Relaxed structures: PoGa2S4

Biaxial strain was applied to PoGa2S4 in the (001) plane. Positive strain is tensile. Indices refer to the conventional cell of the ordered crystal (I4/m). The atoms and the rest of the lattice relaxed, so that the only stress is the imposed one.

PoGa2S4 (I4/m), relaxed in vdW-DF-cx (VASP):
{"group": "I4/m", "cell": {"a": 7.239, "c": 6.126}, "sites": [["Ga", "4d", 0, 0.5, 0.25], ["Po", "2a", 0, 0, 0], ["S", "8h", 0.161, 0.6758, 0.5]]}

PoGa2S4 (I4/m), relaxed in r2SCAN+rVV10 (our DFT code):
{"group": "I4/m", "cell": {"a": 7.367, "c": 6.127}, "sites": [["Ga", "4d", 0, 0.5, 0.25], ["Po", "2a", 0, 0, 0], ["S", "8h", 0.1631, 0.6652, 0.5]]}

PoGa2S4 (I4/m), +1.2% biaxial strain in the (001) plane, relaxed in r2SCAN (our DFT code):
{"group": "I4/m", "cell": {"a": 7.613, "c": 6.141}, "sites": [["Ga", "4d", 0, 0.5, 0.25], ["Po", "2a", 0, 0, 0], ["S", "8h", 0.1494, 0.6677, 0]]}

PoGa2S4 (I4/m), +1.2% biaxial strain in the (001) plane, relaxed in PBEsol (our DFT code):
{"group": "I4/m", "cell": {"a": 7.42, "c": 6.11}, "sites": [["Ga", "4d", 0, 0.5, 0.25], ["Po", "2a", 0, 0, 0], ["S", "8h", 0.1616, 0.334, 0]]}

PoGa2S4 (I4/m), +1.2% biaxial strain in the (001) plane, relaxed in vdW-DF-cx (VASP):
{"group": "I4/m", "cell": {"a": 7.327, "c": 6.109}, "sites": [["Ga", "4d", 0, 0.5, 0.25], ["Po", "2a", 0, 0, 0], ["S", "8h", 0.1629, 0.6709, 0.5]]}

PoGa2S4 (I4/m), +1.2% biaxial strain in the (001) plane, relaxed in r2SCAN+rVV10 (our DFT code):
{"group": "I4/m", "cell": {"a": 7.455, "c": 6.11}, "sites": [["Ga", "4d", 0, 0.5, 0.25], ["Po", "2a", 0, 0, 0], ["S", "8h", 0.1603, 0.3351, 0]]}

PoGa2S4 (I4/m), +2.4% biaxial strain in the (001) plane, relaxed in r2SCAN (our DFT code):
{"group": "I4/m", "cell": {"a": 7.704, "c": 6.129}, "sites": [["Ga", "4d", 0, 0.5, 0.25], ["Po", "2a", 0, 0, 0], ["S", "8h", 0.144, 0.6694, 0]]}

PoGa2S4 (I4/m), +2.4% biaxial strain in the (001) plane, relaxed in PBEsol (our DFT code):
{"group": "I4/m", "cell": {"a": 7.508, "c": 6.099}, "sites": [["Ga", "4d", 0, 0.5, 0.25], ["Po", "2a", 0, 0, 0], ["S", "8h", 0.1562, 0.6678, 0]]}

PoGa2S4 (I4/m), +2.4% biaxial strain in the (001) plane, relaxed in vdW-DF-cx (VASP):
{"group": "I4/m", "cell": {"a": 7.414, "c": 6.093}, "sites": [["Ga", "4d", 0, 0.5, 0.25], ["Po", "2a", 0, 0, 0], ["S", "8h", 0.1647, 0.666, 0.5]]}

PoGa2S4 (I4/m), +2.4% biaxial strain in the (001) plane, relaxed in r2SCAN+rVV10 (our DFT code):
{"group": "I4/m", "cell": {"a": 7.543, "c": 6.093}, "sites": [["Ga", "4d", 0, 0.5, 0.25], ["Po", "2a", 0, 0, 0], ["S", "8h", 0.1552, 0.6667, 0]]}

PoGa2S4 (I4/m), +3.6% biaxial strain in the (001) plane, relaxed in r2SCAN (our DFT code):
{"group": "I4/m", "cell": {"a": 7.794, "c": 6.118}, "sites": [["Ga", "4d", 0, 0.5, 0.25], ["Po", "2a", 0, 0, 0], ["S", "8h", 0.1386, 0.671, 0]]}

PoGa2S4 (I4/m), +3.6% biaxial strain in the (001) plane, relaxed in PBEsol (our DFT code):
{"group": "I4/m", "cell": {"a": 7.596, "c": 6.09}, "sites": [["Ga", "4d", 0, 0.5, 0.25], ["Po", "2a", 0, 0, 0], ["S", "8h", 0.1508, 0.6696, 0]]}

PoGa2S4 (I4/m), +3.6% biaxial strain in the (001) plane, relaxed in vdW-DF-cx (VASP):
{"group": "I4/m", "cell": {"a": 7.501, "c": 6.078}, "sites": [["Ga", "4d", 0, 0.5, 0.25], ["Po", "2a", 0, 0, 0], ["S", "8h", 0.161, 0.6665, 0]]}

PoGa2S4 (I4/m), +3.6% biaxial strain in the (001) plane, relaxed in r2SCAN+rVV10 (our DFT code):
{"group": "I4/m", "cell": {"a": 7.632, "c": 6.078}, "sites": [["Ga", "4d", 0, 0.5, 0.25], ["Po", "2a", 0, 0, 0], ["S", "8h", 0.1501, 0.6684, 0]]}

PoGa2S4 (I4/m), +3.6% biaxial strain in the (001) plane, other dimensions held, relaxed in r2SCAN (our DFT code):
{"group": "I4/m", "cell": {"a": 7.794, "c": 6.155}, "sites": [["Ga", "4d", 0, 0.5, 0.25], ["Po", "2a", 0, 0, 0], ["S", "8h", 0.1379, 0.6708, 0]]}

PoGa2S4 (I4/m), +3.6% biaxial strain in the (001) plane, other dimensions held, relaxed in PBEsol (our DFT code):
{"group": "I4/m", "cell": {"a": 7.596, "c": 6.123}, "sites": [["Ga", "4d", 0, 0.5, 0.25], ["Po", "2a", 0, 0, 0], ["S", "8h", 0.1501, 0.6693, 0]]}

PoGa2S4 (I4/m), +3.6% biaxial strain in the (001) plane, other dimensions held, relaxed in vdW-DF-cx (VASP):
{"group": "I4/m", "cell": {"a": 7.501, "c": 6.127}, "sites": [["Ga", "4d", 0, 0.5, 0.25], ["Po", "2a", 0, 0, 0], ["S", "8h", 0.1602, 0.3339, 0]]}

PoGa2S4 (I4/m), +3.6% biaxial strain in the (001) plane, other dimensions held, relaxed in r2SCAN+rVV10 (our DFT code):
{"group": "I4/m", "cell": {"a": 7.632, "c": 6.127}, "sites": [["Ga", "4d", 0, 0.5, 0.25], ["Po", "2a", 0, 0, 0], ["S", "8h", 0.1493, 0.668, 0]]}
